Relaxed surfaces of Zr2TiN (P63/mmc)

Miller indices refer to the conventional cell with roughly a = 3.2 Å, c = 14.7 Å. A slab's termination, or an adsorbate's site, needn't be the most stable one. Unless it was free, the lattice is the bulk crystal's, which may come from another functional.

A (0001) slab with F added as an adsorbate (1 F, 8 N, 8 Ti and 16 Zr atoms, net moment 1.8 μB), relaxed in r2SCAN with the first 16 atoms held:
33
Lattice="6.4059 0 0 -3.2029 5.5477 0 0 0 27.6885" pbc="T T F"
Zr 0 1.849 6.283
Zr 3.203 1.849 6.283
Zr -1.601 4.623 6.283
Zr 1.601 4.623 6.283
N 0 0 7.562
N 3.203 0 7.562
N -1.601 2.774 7.562
N 1.601 2.774 7.562
Zr 1.601 0.925 8.871
Zr 4.804 0.925 8.871
Zr 0 3.698 8.871
Zr 3.203 3.698 8.871
Ti 0 1.849 11.362
Ti 3.203 1.849 11.362
Ti -1.601 4.623 11.362
Ti 1.601 4.623 11.362
Zr 1.605 0.927 13.834
Zr 4.801 0.927 13.834
Zr 0 3.698 13.83
Zr 3.203 3.694 13.834
N 0 0 15.15
N 3.203 0.002 15.159
N 1.603 2.773 15.159
N 4.803 2.773 15.159
Zr 0 1.845 16.489
Zr 3.203 1.849 16.536
Zr -1.605 4.625 16.489
Zr 1.605 4.625 16.489
Ti 0 3.698 18.803
Ti 1.558 0.9 18.894
Ti 4.848 0.9 18.894
Ti 3.203 3.748 18.894
F 0 0 19.955

A (0001) slab (8 N, 8 Ti and 16 Zr atoms, net moment 0.3 μB), relaxed in r2SCAN with the first 16 atoms held:
32
Lattice="6.4059 0 0 -3.2029 5.5477 0 0 0 27.6885" pbc="T T F"
Zr 0 1.849 6.283
Zr 3.203 1.849 6.283
Zr -1.601 4.623 6.283
Zr 1.601 4.623 6.283
N 0 0 7.562
N 3.203 0 7.562
N -1.601 2.774 7.562
N 1.601 2.774 7.562
Zr 1.601 0.925 8.871
Zr 4.804 0.925 8.871
Zr 0 3.698 8.871
Zr 3.203 3.698 8.871
Ti 0 1.849 11.362
Ti 3.203 1.849 11.362
Ti -1.601 4.623 11.362
Ti 1.601 4.623 11.362
Zr 1.603 0.925 13.841
Zr 4.803 0.925 13.841
Zr 0 3.698 13.835
Zr 3.203 3.697 13.841
N 0 0 15.158
N 3.203 0 15.164
N -1.602 2.774 15.164
N 1.602 2.774 15.164
Zr 3.203 1.849 16.519
Zr 0 1.851 16.504
Zr -1.6 4.622 16.504
Zr 1.6 4.622 16.504
Ti 1.583 0.914 18.891
Ti 4.823 0.914 18.891
Ti 0 3.698 18.884
Ti 3.203 3.72 18.891
